Relaxed structures from a DFT study of one Zr atom on free-standing graphene with a divacancy whose 4 rim atoms are replaced by O

They can include metastable forms and reference structures, such as a clean host or a free molecule. Learned potentials proposed many of the starting structures, and made any amorphous part.

A slab (C66O4Zr, net moment 2 μB), relaxed in r2SCAN+rVV10:
71
Lattice="14.7285 0 0 -7.3642 12.7552 0 0 0 14" pbc="T T F"
O -0.213 1.798 6.058
O 5.701 12.031 6.066
C 0.708 2.463 6.779
C 5.585 10.908 6.796
O 1.897 0.412 7.033
C 1.901 1.802 7.083
C 0.605 3.873 7.125
C 6.754 10.208 7.11
C 4.312 10.292 7.142
O 7.955 10.907 7.057
C -5.558 10.252 7.189
C -4.363 11.022 7.198
C -4.293 12.442 7.171
C 4.282 0.365 7.302
C 3.089 2.5 7.314
C 3.06 3.913 7.327
C -0.626 4.564 7.333
C 1.823 4.6 7.264
C -0.625 5.996 7.346
C 1.824 6.024 7.325
C 0.599 6.728 7.305
C 0.605 8.153 7.312
C 3.059 8.162 7.335
C 6.742 8.831 7.348
C -3.086 8.874 7.342
C -0.623 8.862 7.333
C 1.836 8.871 7.309
C 4.291 8.875 7.283
C 9.189 8.865 7.329
C -3.104 10.295 7.289
C 1.858 10.297 7.349
C -1.864 10.991 7.333
C 3.098 11.014 7.341
Zr 13.796 0.538 7.449
C 4.299 1.791 7.375
C 4.281 4.619 7.418
C 4.278 6.033 7.412
C -1.851 6.728 7.408
C 3.053 6.74 7.368
C 5.504 6.738 7.435
C 5.505 8.149 7.354
C 7.962 8.138 7.409
C -4.303 8.158 7.382
C -1.85 8.151 7.362
C -0.62 10.281 7.358
C 0.611 10.993 7.404
C -1.852 12.403 7.362
C 6.738 0.36 7.455
C 6.732 1.779 7.508
C 5.509 2.492 7.465
C 5.504 3.911 7.486
C 6.727 4.619 7.539
C -3.081 6.021 7.491
C 6.728 6.033 7.502
C 9.188 6.036 7.529
C 7.96 6.739 7.492
C 10.421 6.741 7.474
C 0.61 12.412 7.481
C 9.199 0.366 7.603
C 7.943 2.492 7.593
C -1.854 3.854 7.623
C 7.951 3.912 7.593
C 9.177 4.63 7.603
C 11.647 4.606 7.608
C 3.099 12.434 7.625
C 9.168 1.786 7.662
C 10.364 2.52 7.745
C 10.402 3.922 7.667
C 11.63 0.403 7.933
C 11.575 1.82 7.942
C 12.831 2.482 7.931

A slab (C66O4Zr, net moment 1 μB), relaxed in r2SCAN+rVV10:
71
Lattice="14.7285 0 0 -7.3642 12.7552 0 0 0 14" pbc="T T F"
O -0.537 1.805 6.04
O 5.558 12.362 6.045
O 1.873 0.435 6.13
C 11.751 1.748 6.111
C 1.872 1.805 6.142
C 0.666 2.51 6.136
C -5.564 10.285 6.142
C -3.107 10.327 6.147
C 6.762 10.275 6.144
C 5.549 10.966 6.138
O 7.95 10.959 6.133
C -4.369 11.055 6.142
C -4.3 12.475 6.141
C 11.685 0.327 6.24
C 4.291 0.388 6.151
C 6.759 0.373 6.159
C 9.231 0.357 6.171
C 4.32 1.81 6.16
C 6.779 1.789 6.165
C 9.251 1.78 6.164
C 3.092 2.518 6.16
C 5.547 2.501 6.167
C 8.015 2.491 6.166
C 10.487 2.478 6.152
C 12.949 2.516 6.241
C -1.8 3.938 6.185
C 0.647 3.922 6.159
C 3.089 3.927 6.169
C 5.548 3.92 6.171
C 8.011 3.907 6.166
C 10.474 3.897 6.164
C -0.587 4.644 6.159
C 1.863 4.632 6.169
C 4.322 4.629 6.173
C 6.777 4.62 6.17
C 9.24 4.612 6.166
C 11.696 4.627 6.171
C -3.048 6.05 6.161
C 4.315 6.041 6.175
C 6.768 6.034 6.171
C 9.229 6.034 6.165
C -0.598 6.055 6.153
C 1.855 6.053 6.168
C 5.542 6.741 6.173
C 7.997 6.745 6.167
C -1.831 6.767 6.156
C 0.628 6.763 6.157
C 3.082 6.753 6.172
C 10.446 6.759 6.159
C -4.293 8.179 6.153
C -1.843 8.189 6.152
C 0.619 8.175 6.154
C 3.075 8.166 6.168
C 5.533 8.16 6.169
C 7.982 8.153 6.16
C -3.079 8.904 6.15
C -0.616 8.888 6.151
C 1.847 8.873 6.157
C 4.31 8.87 6.169
C 6.755 8.862 6.16
C 9.199 8.888 6.151
C -0.624 10.3 6.153
C 1.846 10.289 6.155
C 4.317 10.278 6.159
C -1.862 11.014 6.151
C 0.613 11.001 6.157
C 3.074 10.985 6.161
C -1.84 12.427 6.154
C 0.626 12.414 6.161
C 3.079 12.389 6.186
Zr 13.164 0.932 7.96

A slab (C66O4Zr, net moment 2 μB), relaxed in r2SCAN+rVV10:
71
Lattice="14.7285 0 0 -7.3642 12.7552 0 0 0 14" pbc="T T F"
C 3.078 3.918 6.307
C 5.538 3.901 6.326
C 1.852 4.626 6.307
C 4.312 4.613 6.29
C 6.766 4.596 6.334
C 1.837 6.042 6.29
C 4.299 6.021 6.27
C 6.754 6.008 6.327
C 0.607 6.748 6.326
C 3.063 6.735 6.27
C 5.524 6.713 6.291
C 3.049 8.142 6.291
C 5.509 8.129 6.309
C 0.595 8.159 6.333
C 4.283 8.837 6.309
C 1.824 8.855 6.327
C 9.213 0.34 6.419
C 6.748 0.359 6.398
C 4.316 1.794 6.419
C 6.771 1.773 6.388
C 9.241 1.758 6.412
C 3.093 2.515 6.382
C 5.541 2.483 6.376
C 8.007 2.472 6.386
C 10.481 2.452 6.43
C 0.629 3.937 6.383
C 8.002 3.883 6.369
C 10.462 3.872 6.413
C -0.607 4.636 6.42
C 9.227 4.584 6.386
C 11.676 4.606 6.419
C -3.066 6.025 6.398
C -0.622 6.042 6.376
C 9.214 6.004 6.389
C 7.984 6.714 6.377
C 10.427 6.731 6.399
C -1.852 6.751 6.388
C -4.315 8.15 6.42
C 7.968 8.12 6.421
C -1.865 8.171 6.386
C 6.732 8.818 6.385
C -3.1 8.883 6.413
C -0.64 8.873 6.369
C 4.268 10.241 6.384
C -3.119 10.304 6.43
C -0.646 10.284 6.386
C 1.82 10.272 6.376
C -1.88 10.998 6.412
C 0.591 10.983 6.388
C 3.046 10.962 6.42
C -1.852 12.416 6.419
C 0.613 12.397 6.398
C 11.644 0.321 6.515
C 4.286 0.379 6.461
C 11.747 1.721 6.486
C 1.866 1.849 6.462
C 0.666 2.542 6.462
C 12.908 2.51 6.516
C -1.817 3.903 6.462
C 9.179 8.853 6.463
C -5.546 10.245 6.516
C 6.695 10.214 6.464
C 5.495 10.907 6.464
C -4.386 11.035 6.486
C -4.282 12.435 6.515
C 3.075 12.377 6.462
O 1.86 0.461 6.708
O -0.533 1.843 6.71
O 7.895 10.913 6.711
O 5.501 12.295 6.71
Zr -0.001 0 7.731

A slab (C66O4Zr, net moment 2 μB), relaxed in r2SCAN+rVV10:
71
Lattice="14.7285 0 0 -7.3642 12.7552 0 0 0 14" pbc="T T F"
O 7.213 11.657 5.572
Zr 7.533 11.935 7.276
C -5.532 10.355 7.752
O 1.935 0.39 7.913
O -0.541 1.757 7.937
C 9.195 8.942 7.918
C -4.29 11.009 7.894
C -4.202 12.421 7.948
C 4.336 0.369 8.039
C 1.882 1.791 8.001
C 0.662 2.462 8.005
C 12.947 2.455 8.026
C -1.806 3.853 8.021
C -0.584 4.586 8.034
C 11.683 4.583 8.036
C -3.06 6.013 8.025
C 9.217 6.033 8.04
C -1.835 6.721 8.04
C 10.439 6.747 8.015
C -1.842 8.139 8.045
C -4.305 8.181 7.98
C -3.069 8.87 7.996
C -3.054 10.29 7.998
C 6.777 0.354 8.12
C 11.747 1.701 8.109
C 4.337 1.793 8.076
C 6.789 1.775 8.119
C 9.249 1.758 8.126
C 10.49 2.446 8.095
C 3.107 2.487 8.064
C 5.557 2.49 8.114
C 8.013 2.48 8.116
C 0.641 3.877 8.052
C 3.093 3.895 8.119
C 5.554 3.907 8.143
C 8.007 3.901 8.102
C 10.467 3.872 8.057
C 1.861 4.587 8.111
C 6.779 4.617 8.137
C 9.231 4.607 8.065
C -0.605 5.997 8.064
C 0.617 6.708 8.128
C 7.986 6.768 8.086
C 7.964 8.193 8.065
C -0.617 8.843 8.109
C -0.611 10.263 8.122
C -1.829 10.985 8.069
C -1.806 12.398 8.08
C 9.221 0.345 8.17
C 11.656 0.286 8.223
C 4.321 4.601 8.16
C 1.842 6.001 8.157
C 4.304 6.011 8.213
C 6.766 6.035 8.159
C 3.064 6.702 8.224
C 5.527 6.72 8.231
C 0.604 8.124 8.161
C 1.824 8.826 8.24
C 1.813 10.247 8.247
C 0.603 10.97 8.177
C 0.63 12.392 8.159
C 3.073 12.372 8.239
C 3.045 8.111 8.28
C 5.511 8.131 8.311
C 4.264 8.81 8.35
C 6.718 8.872 8.265
C 3.019 10.943 8.307
C 4.206 10.217 8.385
C 6.637 10.28 8.365
C 5.423 10.867 8.428
O 5.454 12.302 8.372

A slab (C66O4Zr, net moment 2 μB), relaxed in r2SCAN+rVV10:
71
Lattice="14.7285 0 0 -7.3642 12.7552 0 0 0 14" pbc="T T F"
O -5.044 12.751 5.883
Zr 0.811 0.273 7.014
C -4.396 12.378 7.165
C 4.224 0.361 7.444
C -4.348 10.94 7.367
C -5.508 10.196 7.496
C -3.1 10.26 7.463
C -0.639 10.294 7.525
O 7.977 10.921 7.541
C -1.876 10.988 7.462
C 0.6 10.995 7.538
C 3.073 10.98 7.547
C 5.541 10.964 7.548
C -1.898 12.414 7.481
O 5.568 12.357 7.465
C 11.686 0.33 7.595
C 6.72 0.355 7.554
C 9.215 0.352 7.585
C 4.241 1.764 7.625
C 6.731 1.767 7.607
C 9.226 1.763 7.625
C 7.977 2.469 7.636
C -4.304 8.128 7.596
C 5.518 8.14 7.647
C 7.963 8.11 7.633
C -1.854 8.162 7.62
C 6.744 8.833 7.617
C 9.187 8.813 7.582
C -3.09 8.854 7.562
C -0.632 8.878 7.595
C 1.838 8.875 7.621
C 4.301 8.862 7.627
C 6.729 10.241 7.571
C 1.841 10.292 7.561
C 4.304 10.272 7.574
C 0.605 12.407 7.554
C 3.103 12.401 7.563
C 11.746 1.739 7.698
C 5.489 2.469 7.654
C 10.471 2.455 7.671
C 5.505 3.888 7.712
C 7.974 3.878 7.673
C 10.446 3.875 7.696
C 6.739 4.587 7.695
C 9.206 4.581 7.683
C 11.657 4.607 7.732
C -3.073 6.022 7.699
C 4.29 6.029 7.732
C 6.738 6.001 7.69
C 9.202 5.996 7.673
C 5.519 6.722 7.69
C 7.967 6.705 7.667
C 10.423 6.713 7.656
C -1.859 6.758 7.705
C 3.067 6.757 7.731
C 0.604 8.178 7.657
C 3.063 8.167 7.66
C 3.025 2.509 7.815
C 12.913 2.526 7.836
C -1.835 3.916 7.827
C 3.055 3.922 7.838
C 4.289 4.618 7.759
C -0.631 6.07 7.792
C 1.838 6.07 7.796
C 0.606 6.772 7.758
C -0.633 4.681 7.891
C 1.84 4.661 7.878
C 1.763 1.88 7.953
C 0.624 2.633 8.021
C 0.593 4.009 7.951
O -0.583 1.879 8.117

A slab (C66O4Zr, net moment 2 μB), relaxed in r2SCAN+rVV10:
71
Lattice="14.7285 0 0 -7.3642 12.7552 0 0 0 14" pbc="T T F"
C 9.166 1.775 6.048
C 11.576 1.82 6.008
C 10.358 2.523 6.002
C 7.958 3.909 6.034
C 6.733 1.77 6.143
C 7.943 2.485 6.05
C 5.51 3.906 6.137
C 10.409 3.929 6.057
C 6.732 4.616 6.08
C 9.183 4.633 6.061
C 6.736 6.03 6.147
C 9.196 0.355 6.188
C 11.63 0.421 6.2
C 5.513 2.485 6.178
C 12.814 2.473 6.201
C 4.289 4.614 6.233
C 11.654 4.613 6.2
C 9.197 6.038 6.163
C 5.513 6.732 6.241
C 7.968 6.737 6.197
C 6.738 0.352 6.251
C 4.309 1.784 6.33
C -1.85 3.864 6.348
C -3.073 6.027 6.301
C 4.286 6.028 6.263
C 10.428 6.743 6.273
C 0.608 12.402 6.283
C 3.093 12.425 6.341
C 3.103 2.496 6.427
C 3.073 3.909 6.375
C 1.835 6.022 6.445
C -1.843 6.727 6.43
C 3.062 6.735 6.364
C 5.516 8.138 6.386
C 7.973 8.13 6.35
C -4.297 8.157 6.399
C 3.066 8.154 6.446
C 6.754 8.818 6.442
C 0.617 10.987 6.417
C -1.849 12.396 6.38
C 4.291 0.36 6.455
C 1.844 4.598 6.508
C -0.615 5.994 6.526
C 0.611 6.726 6.52
C -1.843 8.149 6.464
C 0.614 8.148 6.513
C -3.08 8.872 6.47
C -0.616 8.859 6.499
C 1.844 8.862 6.517
C 4.303 8.858 6.512
C 9.197 8.857 6.475
C -3.103 10.295 6.531
C -0.615 10.276 6.455
C 1.865 10.29 6.519
C -1.86 10.986 6.46
C -0.611 4.571 6.609
C 3.1 10.999 6.604
C -5.561 10.239 6.695
C -4.361 11.021 6.663
C -4.284 12.451 6.684
C 1.947 1.801 6.785
C 0.644 3.876 6.765
C 6.777 10.168 6.797
C 4.329 10.259 6.767
O 1.95 0.425 6.927
O 7.97 10.854 6.939
C 0.804 2.496 7.157
C 5.602 10.811 7.163
Zr 12.947 1.029 7.8
O -0.025 1.874 7.993
O 5.723 11.841 7.998

A slab (C66O4Zr, net moment 2 μB), relaxed in r2SCAN+rVV10:
71
Lattice="14.7285 0 0 -7.3642 12.7552 0 0 0 14" pbc="T T F"
O -0.099 1.707 5.553
C 0.748 2.443 6.281
C 0.615 3.865 6.606
O 1.903 0.406 6.686
C 1.916 1.798 6.689
C -0.62 4.577 6.767
C 1.825 4.598 6.796
C -0.621 6.005 6.841
C 11.597 0.421 6.879
C 3.093 2.503 6.919
C -1.866 3.883 6.947
C 3.062 3.915 6.884
C 4.282 4.621 6.939
C 6.725 4.621 6.944
C 9.171 4.634 6.932
C 11.635 4.62 6.909
C -3.086 6.034 6.869
C 1.825 6.023 6.891
C 4.279 6.033 6.949
C 6.727 6.032 6.913
C 9.185 6.04 6.884
C -1.851 6.735 6.888
C 0.602 6.733 6.888
C 7.957 6.738 6.885
C 10.416 6.748 6.869
C 7.961 8.136 6.909
C -4.307 8.165 6.895
C -1.851 8.156 6.939
C -3.088 8.878 6.941
C 9.185 8.868 6.936
C -4.302 12.445 6.909
C 4.277 0.367 6.995
Zr 13.718 0.586 7.017
C 4.299 1.793 7.001
C 6.726 1.781 7.04
C 9.157 1.789 7.019
C 11.566 1.828 7.019
C 5.508 2.495 7.015
C 7.937 2.496 7.004
C 10.349 2.53 7
C 5.504 3.913 6.972
C 7.948 3.915 6.958
C 10.393 3.932 6.959
C 3.053 6.74 6.963
C 5.503 6.737 6.951
C 5.505 8.145 7.027
C 0.606 8.153 6.987
C 6.742 8.825 6.995
C -0.624 8.863 6.989
C -5.565 10.258 7.034
C -3.109 10.299 6.979
C -0.624 10.281 7.036
C -4.37 11.027 6.975
C -1.868 10.991 7.021
C -1.86 12.403 7.05
C 6.728 0.361 7.078
C 9.182 0.37 7.083
C 3.061 8.162 7.054
C 1.835 8.866 7.081
C 4.296 8.873 7.144
C 1.854 10.289 7.143
C 0.607 10.991 7.093
C 0.596 12.411 7.105
C 3.07 12.43 7.069
C 12.799 2.507 7.163
C 3.092 11.001 7.228
C 6.766 10.192 7.254
O 7.964 10.901 7.261
C 4.326 10.283 7.367
C 5.628 10.87 7.693
O 5.85 11.95 8.447

A slab (C66O4Zr, net moment 2 μB), relaxed in r2SCAN+rVV10:
71
Lattice="14.7285 0 0 -7.3642 12.7552 0 0 0 14" pbc="T T F"
O 0.862 0.698 5.562
Zr 0.792 0.263 7.261
C -4.368 12.359 7.717
C -4.313 10.955 7.846
C 4.218 0.311 7.889
C -5.492 10.172 7.896
C -3.072 10.243 7.95
O 7.996 10.873 7.868
O 5.574 12.334 7.902
C -1.872 12.382 7.942
C 6.742 0.329 7.98
C 9.238 0.335 8
C 11.713 0.304 7.995
C 6.749 1.744 8.013
C 9.246 1.742 8.028
C 4.252 1.75 8.049
C 7.991 2.445 8.038
C -4.274 8.109 8.033
C 7.982 8.09 8.028
C -3.062 8.835 8.024
C 6.765 8.809 8.017
C 9.214 8.804 7.987
C 4.329 10.249 8.009
C 6.756 10.218 7.953
C -0.604 10.269 8.003
C 1.87 10.269 8.024
C 5.565 10.939 7.961
C -1.85 10.967 7.951
C 0.628 10.972 7.998
C 3.103 10.956 7.991
C 0.628 12.387 7.986
C 3.127 12.381 7.982
C 11.767 1.72 8.09
C 5.497 2.443 8.067
C 10.494 2.436 8.073
C 5.523 3.866 8.143
C 7.992 3.858 8.076
C 10.468 3.855 8.105
C 6.758 4.564 8.112
C 9.225 4.563 8.088
C -3.051 6.002 8.137
C 6.76 5.98 8.111
C 9.224 5.977 8.084
C 5.542 6.701 8.13
C 7.988 6.686 8.074
C 10.448 6.697 8.084
C -1.827 8.141 8.088
C 3.09 8.147 8.129
C 5.539 8.117 8.079
C 0.632 8.158 8.137
C 4.324 8.838 8.073
C -0.6 8.856 8.074
C 1.865 8.855 8.097
C 12.946 2.506 8.218
C -1.812 3.896 8.238
C 4.31 4.597 8.224
C 11.678 4.585 8.156
C 4.313 6.011 8.197
C -0.602 6.051 8.243
C -1.833 6.737 8.157
C 3.094 6.739 8.21
C 0.634 6.752 8.233
C 3.042 2.489 8.263
C 3.08 3.906 8.315
C -0.602 4.658 8.315
C 1.864 6.052 8.28
O -0.561 1.868 8.377
C 1.782 1.856 8.365
C 0.667 2.613 8.438
C 0.62 3.993 8.4
C 1.868 4.646 8.36
